Relaxed structures from a DFT study of an adlayer of SiH3 on Si/Ti-terminated Ti5Si3(0001)

They can include metastable forms and reference structures, such as a clean host or a free molecule. Learned potentials proposed many of the starting structures, and made any amorphous part.

A slab (H27Si45Ti54, net moment 1 μB), relaxed in rev-vdW-DF2 with the first 48 atoms held:
126
Lattice="12.894 0 0 -6.447 11.1665 0 0 0 25" pbc="T T F"
Si 6.447 0.807 6
Si 2.525 1.458 6
Si 10.369 1.458 6
Ti 0 1.858 6
Ti 4.838 2.793 6
Ti 8.056 2.793 6
Si 0 4.529 6
Si 3.922 5.18 6
Si 8.972 5.18 6
Ti 6.447 5.58 6
Ti -1.609 6.515 6
Ti 1.609 6.515 6
Si 6.447 8.251 6
Si -2.525 8.902 6
Si 2.525 8.902 6
Ti 0 9.303 6
Ti -4.838 10.237 6
Ti 4.838 10.237 6
Ti 4.298 0 7.276
Ti 8.596 0 7.276
Ti -2.149 3.722 7.276
Ti 2.149 3.722 7.276
Ti -4.298 7.444 7.276
Ti 4.298 7.444 7.276
Ti 1.609 0.929 8.552
Ti 11.285 0.929 8.552
Ti 6.447 1.864 8.552
Si 3.922 2.264 8.552
Si 8.972 2.264 8.552
Si 0 2.915 8.552
Ti 4.838 4.651 8.552
Ti 8.056 4.651 8.552
Ti 0 5.586 8.552
Si -2.525 5.987 8.552
Si 2.525 5.987 8.552
Si 6.447 6.637 8.552
Ti -1.609 8.373 8.552
Ti 1.609 8.373 8.552
Ti 6.447 9.308 8.552
Si -3.922 9.709 8.552
Si 3.922 9.709 8.552
Si 0 10.36 8.552
Ti 4.298 0 9.829
Ti 8.596 0 9.829
Ti -2.149 3.722 9.829
Ti 2.149 3.722 9.829
Ti -4.298 7.444 9.829
Ti 4.298 7.444 9.829
Ti 0.01 1.828 11.011
Ti 8.029 2.793 11.008
Ti 4.91 2.852 11.041
Ti 6.431 5.574 11.002
Ti 1.561 6.526 11.014
Ti -0.021 9.267 11.024
Ti 4.851 10.249 11.017
Ti -4.854 10.267 11.013
Si 6.449 0.775 11.144
Si 3.882 5.224 11.142
Si 8.98 5.183 11.063
Ti -1.612 6.525 11.097
Si 2.531 8.909 11.069
Si 2.587 1.485 11.157
Si 10.336 1.467 11.162
Si -0.025 4.502 11.179
Si 6.447 8.245 11.16
Si -2.567 8.916 11.19
Ti 2.144 3.745 12.41
Ti 4.26 7.505 12.419
Ti 2.131 11.094 12.423
Ti 4.35 0.019 12.505
Ti 10.71 3.711 12.485
Ti 8.562 7.407 12.488
Si 8.906 2.234 13.39
Si 4.017 2.395 13.396
Si 0.025 2.772 13.4
Ti 7.814 4.507 13.373
Si 2.435 6.084 13.403
Si 6.374 6.55 13.408
Si -3.958 9.818 13.375
Si 4.051 9.83 13.439
Si -2.558 5.949 13.532
Si 0.003 10.148 13.48
Ti 6.455 1.694 13.899
Ti -0.019 5.395 13.914
Ti -1.8 8.327 13.917
Ti 6.509 9.171 13.9
Ti 4.661 4.801 14.126
Ti 1.854 1.088 14.164
Ti 11.146 1.07 14.159
Ti 1.832 8.496 14.168
Si 2.144 3.833 14.838
Si 8.568 0.059 14.86
Si 4.362 7.53 14.852
Si 4.418 0.256 14.991
Si -2.011 3.761 14.971
Si -4.305 7.69 14.962
H 7.858 4.683 15.292
H 5.435 1.432 15.511
Si 6.689 3.641 15.528
H -0.788 4.632 15.524
H 1.103 4.798 15.537
H -3.007 8.461 15.481
H 7.531 8.834 15.47
H 9.832 0.621 15.628
H 3.093 0.887 15.62
H 7.483 0.957 15.566
H 11.235 2.332 15.601
H 1.881 2.512 15.646
H 3.427 4.304 15.631
H 4.541 6.188 15.645
H 5.453 8.431 15.555
Si -0.073 7.224 15.669
H 3.092 8.031 15.655
H -1.217 8.292 15.739
H 1.958 9.889 15.676
Si 6.501 10.913 15.706
H 5.396 4.516 15.835
H 1.241 0.764 15.909
H 11.755 0.757 15.896
H 1.134 8.221 15.888
H 9.937 4.149 16.068
H 8.409 6.758 16.123
H -1.813 10.456 16.123
H 6.985 3.393 16.98
H -0.15 6.855 17.125
H 6.48 10.513 17.156

A slab (H27Si45Ti54, net moment 1 μB), relaxed in rev-vdW-DF2 with the first 48 atoms held:
126
Lattice="12.894 0 0 -6.447 11.1665 0 0 0 25" pbc="T T F"
Si 6.447 0.807 6
Si 2.525 1.458 6
Si 10.369 1.458 6
Ti 0 1.858 6
Ti 4.838 2.793 6
Ti 8.056 2.793 6
Si 0 4.529 6
Si 3.922 5.18 6
Si 8.972 5.18 6
Ti 6.447 5.58 6
Ti -1.609 6.515 6
Ti 1.609 6.515 6
Si 6.447 8.251 6
Si -2.525 8.902 6
Si 2.525 8.902 6
Ti 0 9.303 6
Ti -4.838 10.237 6
Ti 4.838 10.237 6
Ti 4.298 0 7.276
Ti 8.596 0 7.276
Ti -2.149 3.722 7.276
Ti 2.149 3.722 7.276
Ti -4.298 7.444 7.276
Ti 4.298 7.444 7.276
Ti 1.609 0.929 8.552
Ti 11.285 0.929 8.552
Ti 6.447 1.864 8.552
Si 3.922 2.264 8.552
Si 8.972 2.264 8.552
Si 0 2.915 8.552
Ti 4.838 4.651 8.552
Ti 8.056 4.651 8.552
Ti 0 5.586 8.552
Si -2.525 5.987 8.552
Si 2.525 5.987 8.552
Si 6.447 6.637 8.552
Ti -1.609 8.373 8.552
Ti 1.609 8.373 8.552
Ti 6.447 9.308 8.552
Si -3.922 9.709 8.552
Si 3.922 9.709 8.552
Si 0 10.36 8.552
Ti 4.298 0 9.829
Ti 8.596 0 9.829
Ti -2.149 3.722 9.829
Ti 2.149 3.722 9.829
Ti -4.298 7.444 9.829
Ti 4.298 7.444 9.829
Ti 0.008 1.819 10.975
Ti 8.027 2.779 11.028
Si 8.964 5.176 11.024
Ti 6.414 5.545 11.011
Ti 1.56 6.54 11.003
Ti -0.019 9.276 11.048
Ti -4.861 10.256 10.986
Ti 4.907 10.273 11.023
Si 6.429 0.77 11.104
Si 2.574 1.476 11.095
Ti 4.868 2.836 11.103
Ti -1.618 6.527 11.097
Si 6.463 8.214 11.124
Si 2.56 8.936 11.119
Si 10.338 1.475 11.195
Si -0.027 4.499 11.2
Si 3.863 5.216 11.166
Si -2.572 8.919 11.205
Ti 4.314 7.483 12.393
Ti 2.136 3.735 12.456
Ti 10.648 3.754 12.48
Ti 8.573 7.354 12.475
Ti 2.147 11.142 12.501
Ti 4.338 0.008 12.613
Si -0.023 2.882 13.301
Ti 1.43 0.818 13.392
Ti 7.857 4.527 13.387
Si 2.476 6.103 13.353
Si 6.39 6.545 13.438
Si -3.98 9.701 13.366
Si 4.118 9.769 13.39
Ti 6.325 1.961 13.517
Si 8.876 2.254 13.49
Si 0.077 10.187 13.501
Si 3.806 2.286 13.572
Si -2.493 5.985 13.553
Ti 11.215 1.053 13.899
Ti 0.035 5.444 13.916
Ti -1.752 8.394 13.897
Ti 4.641 4.75 14.138
Ti 6.531 9.138 14.13
Ti 1.919 8.52 14.172
Si 4.389 7.467 14.831
Si -1.947 3.661 14.961
Si 2.115 3.965 14.954
Si -4.185 7.578 14.964
Si 2.483 11.14 14.994
Si 5.119 0.207 15.237
H 1.634 0.778 15.313
H 6.043 1.585 15.334
H 7.86 4.677 15.304
Si 6.689 3.619 15.448
H 1.129 5.193 15.449
H -2.93 8.453 15.449
Si 0.132 0.301 15.538
H 10.447 0.3 15.495
H 11.402 2.181 15.467
H -0.691 4.498 15.493
H 3.431 4.577 15.615
H 4.598 6.122 15.609
Si -0.034 7.314 15.644
H 3.092 7.871 15.632
H 5.441 8.334 15.629
H 7.601 8.549 15.581
H 2.404 9.673 15.63
H -1.135 8.444 15.686
H 5.372 4.431 15.844
H 6.612 9.911 15.834
H 1.173 8.309 15.877
H 3.925 0.53 16.086
H 8.2 0.644 16.118
H 1.809 3.018 16.076
H 10.032 3.98 16.106
H 8.654 6.615 16.113
H -0.43 10.648 16.212
H 7.003 3.179 16.844
H 0.044 0.674 16.988
H -0.163 6.951 17.097

A slab (H27Si45Ti54, net moment 1 μB), relaxed in rev-vdW-DF2 with the first 48 atoms held:
126
Lattice="12.894 0 0 -6.447 11.1665 0 0 0 25" pbc="T T F"
Si 6.447 0.807 6
Si 2.525 1.458 6
Si 10.369 1.458 6
Ti 0 1.858 6
Ti 4.838 2.793 6
Ti 8.056 2.793 6
Si 0 4.529 6
Si 3.922 5.18 6
Si 8.972 5.18 6
Ti 6.447 5.58 6
Ti -1.609 6.515 6
Ti 1.609 6.515 6
Si 6.447 8.251 6
Si -2.525 8.902 6
Si 2.525 8.902 6
Ti 0 9.303 6
Ti -4.838 10.237 6
Ti 4.838 10.237 6
Ti 4.298 0 7.276
Ti 8.596 0 7.276
Ti -2.149 3.722 7.276
Ti 2.149 3.722 7.276
Ti -4.298 7.444 7.276
Ti 4.298 7.444 7.276
Ti 1.609 0.929 8.552
Ti 11.285 0.929 8.552
Ti 6.447 1.864 8.552
Si 3.922 2.264 8.552
Si 8.972 2.264 8.552
Si 0 2.915 8.552
Ti 4.838 4.651 8.552
Ti 8.056 4.651 8.552
Ti 0 5.586 8.552
Si -2.525 5.987 8.552
Si 2.525 5.987 8.552
Si 6.447 6.637 8.552
Ti -1.609 8.373 8.552
Ti 1.609 8.373 8.552
Ti 6.447 9.308 8.552
Si -3.922 9.709 8.552
Si 3.922 9.709 8.552
Si 0 10.36 8.552
Ti 4.298 0 9.829
Ti 8.596 0 9.829
Ti -2.149 3.722 9.829
Ti 2.149 3.722 9.829
Ti -4.298 7.444 9.829
Ti 4.298 7.444 9.829
Ti 0.005 1.83 11.017
Ti 8.024 2.799 11.006
Ti 6.43 5.569 11.002
Ti 1.569 6.523 11.014
Ti -0.021 9.263 11.004
Ti -4.856 10.263 11.013
Ti 4.847 10.251 11.027
Si 6.455 0.777 11.139
Si 2.571 1.483 11.132
Ti 4.905 2.842 11.056
Si 3.883 5.217 11.144
Si 8.974 5.185 11.052
Ti -1.61 6.523 11.093
Si 2.531 8.908 11.062
Si 10.334 1.475 11.175
Si -0.019 4.501 11.189
Si 6.448 8.239 11.172
Si -2.573 8.911 11.184
Ti 4.336 0.018 12.426
Ti 2.155 3.727 12.422
Ti 4.251 7.502 12.418
Ti 2.133 11.094 12.42
Ti 10.695 3.749 12.496
Ti 8.577 7.393 12.502
Si 8.898 2.239 13.389
Si 4.024 2.357 13.43
Si 0.013 2.78 13.401
Ti 7.83 4.519 13.39
Si 2.438 6.075 13.408
Si 6.365 6.55 13.4
Si -3.975 9.806 13.371
Si -0.002 10.154 13.437
Si 4.03 9.821 13.45
Si -2.504 6.029 13.569
Ti 6.456 1.653 13.916
Ti 0.001 5.391 13.941
Ti 6.48 9.167 13.9
Ti 1.822 1.06 14.142
Ti 4.669 4.779 14.128
Ti 11.13 1.071 14.152
Ti -1.839 8.481 14.171
Ti 1.803 8.478 14.192
Si 2.161 3.794 14.85
Si 4.374 0.102 14.859
Si 8.559 0.056 14.855
Si 4.348 7.517 14.851
Si -2.02 3.781 14.98
Si -4.373 7.644 14.979
H 7.854 4.641 15.307
Si 6.68 3.605 15.536
H -0.79 4.643 15.543
H 7.483 8.813 15.47
H 3.09 0.595 15.631
H 9.816 0.618 15.629
H 7.484 0.974 15.562
H 5.414 1.077 15.569
H 11.21 2.337 15.592
H 1.926 2.457 15.646
H 3.445 4.271 15.637
H 1.121 4.745 15.562
H 4.536 6.174 15.643
H -3.097 8.364 15.616
H 5.433 8.425 15.554
Si -0.032 7.166 15.732
H 3.082 8.02 15.66
H -1.852 9.948 15.668
H 1.928 9.89 15.676
Si 6.47 10.905 15.702
H 5.409 4.516 15.834
H 1.196 0.777 15.89
H 11.731 0.755 15.892
H -1.235 8.168 15.924
H 1.137 8.217 15.924
H 9.94 4.16 16.091
H 8.283 6.708 16.127
H 6.968 3.383 16.996
H -0.026 6.776 17.186
H 6.463 10.518 17.156

A slab (H27Si45Ti54, net moment 1 μB), relaxed in rev-vdW-DF2 with the first 48 atoms held:
126
Lattice="12.894 0 0 -6.447 11.1665 0 0 0 25" pbc="T T F"
Si 6.447 0.807 6
Si 2.525 1.458 6
Si 10.369 1.458 6
Ti 0 1.858 6
Ti 4.838 2.793 6
Ti 8.056 2.793 6
Si 0 4.529 6
Si 3.922 5.18 6
Si 8.972 5.18 6
Ti 6.447 5.58 6
Ti -1.609 6.515 6
Ti 1.609 6.515 6
Si 6.447 8.251 6
Si -2.525 8.902 6
Si 2.525 8.902 6
Ti 0 9.303 6
Ti -4.838 10.237 6
Ti 4.838 10.237 6
Ti 4.298 0 7.276
Ti 8.596 0 7.276
Ti -2.149 3.722 7.276
Ti 2.149 3.722 7.276
Ti -4.298 7.444 7.276
Ti 4.298 7.444 7.276
Ti 1.609 0.929 8.552
Ti 11.285 0.929 8.552
Ti 6.447 1.864 8.552
Si 3.922 2.264 8.552
Si 8.972 2.264 8.552
Si 0 2.915 8.552
Ti 4.838 4.651 8.552
Ti 8.056 4.651 8.552
Ti 0 5.586 8.552
Si -2.525 5.987 8.552
Si 2.525 5.987 8.552
Si 6.447 6.637 8.552
Ti -1.609 8.373 8.552
Ti 1.609 8.373 8.552
Ti 6.447 9.308 8.552
Si -3.922 9.709 8.552
Si 3.922 9.709 8.552
Si 0 10.36 8.552
Ti 4.298 0 9.829
Ti 8.596 0 9.829
Ti -2.149 3.722 9.829
Ti 2.149 3.722 9.829
Ti -4.298 7.444 9.829
Ti 4.298 7.444 9.829
Si 2.515 1.45 11.008
Ti -0.034 1.799 10.978
Ti 7.999 2.788 10.975
Si 8.962 5.172 11.008
Ti 6.413 5.522 10.978
Ti 1.552 6.51 10.975
Si 2.515 8.894 11.008
Ti -0.034 9.244 10.978
Ti -4.894 10.232 10.975
Si 6.439 0.74 11.225
Si 10.313 1.482 11.235
Ti 4.882 2.817 11.167
Si -0.008 4.462 11.225
Si 3.866 5.204 11.235
Ti -1.565 6.54 11.167
Si 6.439 8.184 11.225
Si -2.581 8.926 11.235
Ti 4.882 10.262 11.167
Ti 4.196 0.093 12.491
Ti 2.197 3.585 12.484
Ti 10.643 3.815 12.491
Ti 8.644 7.307 12.484
Ti 4.196 7.537 12.491
Ti 2.197 11.03 12.484
Si 8.875 2.245 13.339
Si -0.035 2.9 13.316
Si 2.427 5.967 13.339
Si 6.412 6.622 13.316
Si -4.02 9.689 13.339
Si -0.035 10.344 13.316
Ti 1.353 0.794 13.388
Ti 7.8 4.517 13.388
Ti 1.353 8.239 13.388
Si 4.027 2.295 13.672
Si -2.42 6.017 13.672
Si 4.027 9.739 13.673
Ti 11.155 1.081 13.913
Ti 4.707 4.804 13.913
Ti -1.74 8.526 13.913
Ti 6.512 1.674 14.143
Ti 0.065 5.396 14.143
Ti 6.512 9.118 14.143
Si 8.773 0.114 14.992
Si -1.964 3.648 14.989
Si 2.326 3.836 14.992
Si 4.483 7.371 14.989
Si -4.121 7.559 14.992
Si -1.965 11.093 14.989
H 1.515 0.763 15.297
H 7.962 4.485 15.298
H 1.515 8.207 15.297
H 11.449 2.16 15.448
H 5.001 5.883 15.448
H -1.446 9.605 15.448
Si 0.027 0.266 15.548
H 10.099 0.802 15.544
Si 6.474 3.988 15.548
H 3.652 4.525 15.544
Si 0.027 7.71 15.548
H -2.795 8.247 15.544
H 5.764 0.648 15.607
H 7.713 1.169 15.552
H -0.683 4.37 15.607
H 1.266 4.891 15.552
H 5.764 8.093 15.607
H 7.713 8.613 15.552
H 6.548 2.433 15.851
H 0.1 6.154 15.851
H 6.548 9.877 15.851
H 3.557 0.169 16.145
H 2.144 2.861 16.119
H 10.004 3.89 16.145
H 8.591 6.583 16.118
H 3.557 7.613 16.145
H 2.144 10.305 16.118
H -0.02 0.627 17.005
H 6.427 4.349 17.005
H -0.021 8.071 17.005

A slab (H30Si46Ti54, net moment 1.1 μB), relaxed in rev-vdW-DF2 with the first 48 atoms held:
130
Lattice="12.894 0 0 -6.447 11.1665 0 0 0 25" pbc="T T F"
Si 6.447 0.807 6
Si 2.525 1.458 6
Si 10.369 1.458 6
Ti 0 1.858 6
Ti 4.838 2.793 6
Ti 8.056 2.793 6
Si 0 4.529 6
Si 3.922 5.18 6
Si 8.972 5.18 6
Ti 6.447 5.58 6
Ti -1.609 6.515 6
Ti 1.609 6.515 6
Si 6.447 8.251 6
Si -2.525 8.902 6
Si 2.525 8.902 6
Ti 0 9.303 6
Ti -4.838 10.237 6
Ti 4.838 10.237 6
Ti 4.298 0 7.276
Ti 8.596 0 7.276
Ti -2.149 3.722 7.276
Ti 2.149 3.722 7.276
Ti -4.298 7.444 7.276
Ti 4.298 7.444 7.276
Ti 1.609 0.929 8.552
Ti 11.285 0.929 8.552
Ti 6.447 1.864 8.552
Si 3.922 2.264 8.552
Si 8.972 2.264 8.552
Si 0 2.915 8.552
Ti 4.838 4.651 8.552
Ti 8.056 4.651 8.552
Ti 0 5.586 8.552
Si -2.525 5.987 8.552
Si 2.525 5.987 8.552
Si 6.447 6.637 8.552
Ti -1.609 8.373 8.552
Ti 1.609 8.373 8.552
Ti 6.447 9.308 8.552
Si -3.922 9.709 8.552
Si 3.922 9.709 8.552
Si 0 10.36 8.552
Ti 4.298 0 9.829
Ti 8.596 0 9.829
Ti -2.149 3.722 9.829
Ti 2.149 3.722 9.829
Ti -4.298 7.444 9.829
Ti 4.298 7.444 9.829
Ti -0.062 1.839 11.047
Ti 7.971 2.821 10.97
Ti 6.416 5.511 11.03
Ti -1.583 6.549 10.996
Ti 1.585 6.565 10.971
Ti -4.854 10.236 11.014
Ti 4.904 10.29 11.032
Si 6.411 0.768 11.089
Si 2.495 1.475 11.094
Si 0.019 4.494 11.086
Si 8.978 5.199 11.128
Si 6.465 8.213 11.081
Ti 0.013 9.233 11.1
Si 10.285 1.494 11.207
Ti 4.799 2.776 11.178
Si 3.852 5.174 11.233
Si 2.583 8.946 11.155
Si -2.549 8.953 11.199
Ti -2.167 3.79 12.424
Ti 4.372 7.474 12.358
Ti 8.582 7.452 12.395
Ti 2.088 11.147 12.497
Ti 4.281 0.088 12.612
Ti 2.1 3.703 12.795
Si 8.87 2.314 13.289
Ti 0.023 5.842 13.331
Si 2.541 6.117 13.326
Ti 1.323 0.841 13.403
Si -2.476 6.064 13.405
Si 6.474 6.551 13.382
Si -4.002 9.727 13.448
Si 4.039 9.722 13.369
Ti 6.386 1.974 13.479
Si -0.143 2.907 13.516
Si -0.002 10.226 13.54
Ti 8.209 4.718 13.838
Ti 11.051 1.006 13.91
Ti 4.8 4.775 13.931
Si 3.812 2.205 14.102
Ti -1.759 8.397 14.117
Ti 1.835 8.459 14.129
Ti 6.47 9.111 14.128
H 2.298 3.639 14.633
Si 4.342 7.412 14.796
Si 8.569 7.351 14.835
Si 10.508 3.605 14.915
Si 2.342 11.062 14.992
Si -1.892 10.918 15.197
H 1.467 0.828 15.305
Si 1.191 4.637 15.272
H 6.428 2.079 15.391
H 8.968 3.957 15.401
H 10.356 0.154 15.47
Si 0.001 0.273 15.532
H 10.581 2.114 15.483
Si 6.67 3.633 15.498
H 8.281 5.943 15.507
H 4.548 6.019 15.513
Si 0.027 7.005 15.534
H -3.063 7.803 15.637
H 3.07 7.847 15.595
H 7.496 8.2 15.621
H 5.373 8.294 15.608
H -1.942 9.385 15.631
H 2.223 9.61 15.63
H 5.242 4.287 15.695
H -1.153 8.034 15.804
H 1.183 8.062 15.836
H 6.612 9.881 15.835
H 3.376 0.033 16.091
H 5.726 0.084 16.085
H 8.112 0.614 16.12
H -1.709 4.285 16.063
H 0.512 3.666 16.211
H 2.14 5.388 16.173
Si 3.612 2.453 16.543
H 3.538 3.899 16.918
H -0.122 0.653 16.977
H 6.996 3.647 16.962
H -0.046 6.543 16.968
H 2.353 1.847 17.069
H 4.786 1.91 17.292

A slab (H30Si46Ti54, net moment 1.1 μB), relaxed in rev-vdW-DF2 with the first 48 atoms held:
130
Lattice="12.894 0 0 -6.447 11.1665 0 0 0 25" pbc="T T F"
Si 6.447 0.807 6
Si 2.525 1.458 6
Si 10.369 1.458 6
Ti 0 1.858 6
Ti 4.838 2.793 6
Ti 8.056 2.793 6
Si 0 4.529 6
Si 3.922 5.18 6
Si 8.972 5.18 6
Ti 6.447 5.58 6
Ti -1.609 6.515 6
Ti 1.609 6.515 6
Si 6.447 8.251 6
Si -2.525 8.902 6
Si 2.525 8.902 6
Ti 0 9.303 6
Ti -4.838 10.237 6
Ti 4.838 10.237 6
Ti 4.298 0 7.276
Ti 8.596 0 7.276
Ti -2.149 3.722 7.276
Ti 2.149 3.722 7.276
Ti -4.298 7.444 7.276
Ti 4.298 7.444 7.276
Ti 1.609 0.929 8.552
Ti 11.285 0.929 8.552
Ti 6.447 1.864 8.552
Si 3.922 2.264 8.552
Si 8.972 2.264 8.552
Si 0 2.915 8.552
Ti 4.838 4.651 8.552
Ti 8.056 4.651 8.552
Ti 0 5.586 8.552
Si -2.525 5.987 8.552
Si 2.525 5.987 8.552
Si 6.447 6.637 8.552
Ti -1.609 8.373 8.552
Ti 1.609 8.373 8.552
Ti 6.447 9.308 8.552
Si -3.922 9.709 8.552
Si 3.922 9.709 8.552
Si 0 10.36 8.552
Ti 4.298 0 9.829
Ti 8.596 0 9.829
Ti -2.149 3.722 9.829
Ti 2.149 3.722 9.829
Ti -4.298 7.444 9.829
Ti 4.298 7.444 9.829
Si 2.491 1.463 10.998
Ti -0.06 1.83 10.98
Ti 7.958 2.791 10.975
Si 8.979 5.163 11.016
Ti 6.419 5.535 10.991
Ti 1.562 6.538 10.956
Si 2.55 8.926 11.049
Ti -0.008 9.252 11.001
Ti -4.889 10.236 10.963
Ti -1.545 6.565 11.073
Ti 4.89 10.257 11.115
Si 6.42 0.744 11.152
Si 10.277 1.5 11.16
Ti 4.857 2.815 11.182
Si -0.013 4.488 11.188
Si 3.864 5.21 11.239
Si 6.475 8.18 11.246
Si -2.58 8.917 11.255
Ti 4.165 0.199 12.498
Ti 2.217 3.603 12.512
Ti 4.281 7.527 12.481
Ti -2.241 3.919 12.618
Ti -4.145 7.202 12.577
Ti 2.099 11.077 12.554
Si -0.024 2.959 13.344
Si 2.49 6.04 13.277
Si -3.954 9.705 13.3
Ti 1.37 0.831 13.362
Si 8.959 2.216 13.375
Ti 7.843 4.478 13.375
Si 6.448 6.596 13.389
Ti 1.47 8.354 13.434
Si -0.221 10.291 13.397
Ti 11.32 0.952 13.483
Ti 6.456 1.914 13.535
Ti 0.03 5.654 13.595
Si 3.932 9.753 13.644
Ti -1.798 8.321 13.89
Si 3.833 2.231 14.097
Ti 6.467 9.214 14.06
Ti 4.658 4.86 14.168
Si -2.616 5.72 14.466
Si 1.99 4.136 14.952
Si 4.481 7.538 14.985
Si -4.252 7.78 15.016
Si 10.871 3.044 15.123
Si 7.624 0.102 15.197
H 1.539 0.726 15.252
H 11.025 1.354 15.259
H 6.745 1.48 15.335
H 7.889 4.712 15.256
H 0.77 5.256 15.295
H 1.375 8.469 15.333
Si -0.01 0.346 15.413
Si 0.123 7.468 15.448
H 7.699 8.987 15.435
Si 6.688 3.673 15.454
H -2.951 8.58 15.494
H 3.28 4.853 15.602
H 4.872 6.099 15.571
H 5.809 8.216 15.561
H -1.067 8.487 15.653
H 6.371 9.969 15.768
H 5.333 4.423 15.854
H 8.862 0.412 15.979
H -0.85 3.288 16.032
H 9.699 3.072 16.077
H 1.629 3.306 16.143
H 3.555 7.89 16.113
H 8.27 6.971 16.224
H 0.323 10.507 16.172
H -2.364 11.034 16.224
Si 3.92 1.35 16.327
H -0.176 0.802 16.826
H 7.015 3.29 16.861
Si -2.667 5.701 16.901
H 0.328 7.097 16.883
H 2.695 1.633 17.138
H 5.081 1.895 17.101
H -1.47 4.953 17.4
H -2.507 7.093 17.427
H 9.009 5.098 17.527

A slab (H30Si46Ti54, net moment 1.2 μB), relaxed in rev-vdW-DF2 with the first 48 atoms held:
130
Lattice="12.894 0 0 -6.447 11.1665 0 0 0 25" pbc="T T F"
Si 6.447 0.807 6
Si 2.525 1.458 6
Si 10.369 1.458 6
Ti 0 1.858 6
Ti 4.838 2.793 6
Ti 8.056 2.793 6
Si 0 4.529 6
Si 3.922 5.18 6
Si 8.972 5.18 6
Ti 6.447 5.58 6
Ti -1.609 6.515 6
Ti 1.609 6.515 6
Si 6.447 8.251 6
Si -2.525 8.902 6
Si 2.525 8.902 6
Ti 0 9.303 6
Ti -4.838 10.237 6
Ti 4.838 10.237 6
Ti 4.298 0 7.276
Ti 8.596 0 7.276
Ti -2.149 3.722 7.276
Ti 2.149 3.722 7.276
Ti -4.298 7.444 7.276
Ti 4.298 7.444 7.276
Ti 1.609 0.929 8.552
Ti 11.285 0.929 8.552
Ti 6.447 1.864 8.552
Si 3.922 2.264 8.552
Si 8.972 2.264 8.552
Si 0 2.915 8.552
Ti 4.838 4.651 8.552
Ti 8.056 4.651 8.552
Ti 0 5.586 8.552
Si -2.525 5.987 8.552
Si 2.525 5.987 8.552
Si 6.447 6.637 8.552
Ti -1.609 8.373 8.552
Ti 1.609 8.373 8.552
Ti 6.447 9.308 8.552
Si -3.922 9.709 8.552
Si 3.922 9.709 8.552
Si 0 10.36 8.552
Ti 4.298 0 9.829
Ti 8.596 0 9.829
Ti -2.149 3.722 9.829
Ti 2.149 3.722 9.829
Ti -4.298 7.444 9.829
Ti 4.298 7.444 9.829
Ti 4.852 2.818 10.997
Ti 7.99 2.834 10.957
Ti 6.426 5.509 11.035
Ti -1.581 6.566 11.014
Ti 1.585 6.568 10.974
Ti -4.869 10.24 11.021
Ti 4.906 10.293 11.016
Si 6.411 0.795 11.069
Si 2.503 1.474 11.057
Ti -0.052 1.848 11.072
Si 0.019 4.495 11.099
Si 6.461 8.212 11.094
Si 10.291 1.499 11.22
Si 3.865 5.17 11.208
Si 8.992 5.208 11.151
Si 2.574 8.949 11.186
Si -2.557 8.971 11.227
Ti 0.006 9.259 11.241
Ti -4.311 7.464 12.405
Ti 4.353 7.455 12.36
Ti -2.163 3.784 12.467
Ti 2.072 11.154 12.508
Ti 4.211 0.242 12.574
Ti 2.245 3.576 12.648
Si 8.816 2.313 13.3
Ti 0.044 5.829 13.336
Si 2.542 6.028 13.304
Si 4.052 9.732 13.342
Ti 1.355 0.835 13.424
Ti 6.274 2.102 13.383
Si -2.476 6.069 13.424
Si 6.462 6.567 13.38
Si -0.07 2.955 13.536
Si -3.969 9.747 13.464
Si -0.047 10.421 13.72
Ti 11.041 1.038 13.923
Ti 4.805 4.717 13.889
Ti 8.154 4.729 13.868
Ti -1.791 8.417 14.147
Ti 1.87 8.428 14.078
Ti 6.473 9.117 14.113
H 3.255 3.619 14.264
Si 3.747 2.005 14.379
Si 4.348 7.371 14.789
Si 8.549 7.37 14.839
Si 10.412 3.598 14.941
Si 2.389 11.035 14.983
H 1.449 0.787 15.322
H 6.405 2.02 15.286
Si 0.909 4.533 15.313
H 8.867 3.92 15.426
H 10.405 0.142 15.469
Si -0.043 0.276 15.535
H 10.531 2.112 15.517
Si 6.554 3.586 15.489
H 4.527 5.989 15.514
H 8.268 5.975 15.538
Si 0.075 6.997 15.513
H -3.074 7.838 15.643
H 3.036 7.777 15.553
H 7.489 8.234 15.625
H 5.349 8.275 15.606
H 2.34 9.566 15.588
H 5.089 4.208 15.688
H -2.216 9.668 15.694
H -1.193 7.916 15.812
H 1.185 8.115 15.773
H 6.567 9.883 15.826
Si -0.81 10.305 15.94
H 2.223 4.752 16.008
H 8.138 0.549 16.134
H -1.843 4.308 16.094
H 0.166 3.7 16.327
H 5.288 0.507 16.392
Si 3.315 1.886 16.736
H -0.128 0.64 16.989
H 6.854 3.536 16.958
H 0.091 6.607 16.977
H 3.034 0.47 17.134
H 2.099 2.661 17.123
H -0.121 9.629 17.082
H 4.449 2.39 17.578
